Relaxed structures: InAs/In0.1875Al0.8125As0.6875Sb0.3125 on InP(110)

Each layer is strained to the substrate's lattice, and an alloy is one quasirandom cell.

Bulk In0.1875Al0.8125As0.6875Sb0.3125, strained in its (110) plane (13 Al, 11 As, 3 In and 5 Sb atoms), relaxed in r2SCAN+rVV10:
32
Lattice="8.3226 0 0 0 11.77 0 0 0 8.336" pbc="T T T"
Al 4.271 0.101 1.042
In 8.312 5.805 1.027
Sb 2.168 10.294 0.989
In 8.214 0.041 1.143
As 2.181 4.33 1.076
As 6.148 4.306 1.067
Al 4.179 5.751 1.135
As 6.138 10.212 1.081
As 4.184 1.539 3.118
Al 2.11 2.961 3.141
As 4.283 7.169 3.118
Al 6.203 8.713 3.062
As 8.313 1.669 3.185
Al 6.223 2.976 3.155
As 8.207 7.265 3.207
In 2.12 8.632 3.164
Al 8.297 0.157 5.088
Al 4.191 5.773 5.114
Al 4.189 0.207 5.218
As 2.093 4.432 5.181
As 6.229 4.403 5.194
Al 8.286 5.829 5.213
Sb 6.229 10.319 5.172
Sb 2.09 10.414 5.258
Sb 8.313 1.65 7.236
As 8.283 7.339 7.206
As 4.196 1.55 7.308
Al 2.219 3.053 7.287
Al 6.124 3.067 7.276
Sb 4.172 7.259 7.295
Al 1.984 8.73 7.254
Al 6.305 8.833 7.364

A superlattice of the two layers (26 Al, 54 As, 38 In and 10 Sb atoms), relaxed in r2SCAN:
128
Lattice="8.3226 0 0 0 11.77 0 0 0 34.3465" pbc="T T T"
In 4.16 0.013 0.962
As 2.088 4.318 1.021
As 6.232 4.335 1.049
In 0.004 5.88 1.045
As 6.243 10.193 1.036
As 2.084 10.189 1.096
In 4.154 5.871 1.194
In 0.004 11.742 1.152
As 4.162 1.348 3.237
In 2.083 2.902 3.245
In 6.239 2.903 3.253
As 0.001 7.265 3.274
In 2.081 8.815 3.323
In 6.242 8.817 3.282
As 8.321 1.37 3.351
As 4.161 7.28 3.377
As 2.083 4.303 5.477
As 6.241 4.303 5.478
In -0.001 5.848 5.485
As 2.08 10.217 5.523
As 6.244 10.203 5.509
In 4.166 11.752 5.488
In 4.163 5.844 5.554
In 8.319 11.75 5.56
As 4.164 1.375 7.715
In 2.086 2.921 7.713
In 6.239 2.923 7.705
As -0.001 7.245 7.707
In 2.082 8.786 7.708
In 6.242 8.794 7.722
As 8.322 1.39 7.753
As 4.164 7.249 7.757
As 2.082 4.307 9.946
As 6.243 4.31 9.929
In 0.001 5.851 9.931
As 2.082 10.211 9.898
As 6.243 10.197 9.942
In 4.166 11.748 9.944
In 8.32 11.743 9.948
In 4.163 5.848 9.969
In 6.243 2.899 12.136
As 0.007 7.252 12.148
In 2.08 8.806 12.091
As 0.004 1.364 12.162
As 4.159 1.365 12.18
In 2.081 2.915 12.174
As 4.158 7.266 12.17
In 6.247 8.795 12.16
As 6.234 4.323 14.33
As 2.089 10.202 14.293
As 2.089 4.305 14.405
In 4.162 5.858 14.378
In 8.321 5.851 14.371
As 6.239 10.191 14.387
In 4.168 11.745 14.416
In 8.321 11.74 14.38
In 2.114 8.733 16.44
As 8.306 1.457 16.533
In 2.129 2.916 16.646
In 6.209 2.967 16.561
As 8.293 7.282 16.568
In 6.196 8.828 16.624
As 4.2 1.331 16.686
As 4.181 7.164 16.655
Al 4.18 5.825 18.72
Sb 2.166 10.362 18.66
Al 4.271 0.115 18.83
In 8.208 0.104 18.757
As 2.183 4.407 18.826
As 6.143 4.371 18.789
In 8.309 5.837 18.753
As 6.133 10.285 18.834
As 4.279 7.216 20.742
As 4.179 1.613 20.845
As 8.311 1.734 20.815
In 2.114 8.68 20.826
Al 6.202 8.756 20.771
Al 2.11 3.03 20.862
Al 6.217 3.042 20.863
As 8.203 7.321 20.914
Al 8.298 0.216 22.727
Al 4.187 5.836 22.764
Al 4.186 0.264 22.919
As 2.09 4.499 22.886
As 6.229 4.47 22.895
Al 8.285 5.893 22.916
Sb 6.228 10.382 22.863
Sb 2.088 10.468 22.929
Sb 8.313 1.7 24.891
Sb 4.17 7.329 24.948
As 8.283 7.408 24.899
Al 1.982 8.802 24.95
As 4.193 1.612 24.996
Al 2.215 3.111 24.972
Al 6.125 3.124 24.967
Al 6.306 8.897 25.05
Al 4.267 0.16 27.05
Sb 2.17 10.344 27.047
In 8.216 0.099 27.149
As 2.18 4.396 27.083
As 6.149 4.376 27.085
Al 4.177 5.819 27.127
In 8.315 5.874 27.051
As 6.134 10.277 27.096
As 4.183 1.604 29.106
Al 2.11 3.023 29.136
As 4.283 7.224 29.121
Al 6.197 8.777 29.076
As 8.312 1.736 29.192
Al 6.221 3.045 29.17
As 8.207 7.342 29.224
In 2.128 8.702 29.256
Al 8.295 0.218 31.092
Al 4.188 5.83 31.122
Al 4.187 0.269 31.188
As 2.084 4.503 31.156
As 6.242 4.466 31.218
Al 8.296 5.898 31.215
Sb 6.232 10.385 31.179
Sb 2.084 10.487 31.362
As 4.166 1.67 33.212
Al 2.176 3.113 33.231
As 0.001 7.387 33.218
Sb 4.156 7.411 33.236
Sb 8.318 1.648 33.282
Al 6.146 3.105 33.286
Al 6.353 8.852 33.344
Al 1.966 8.852 33.418
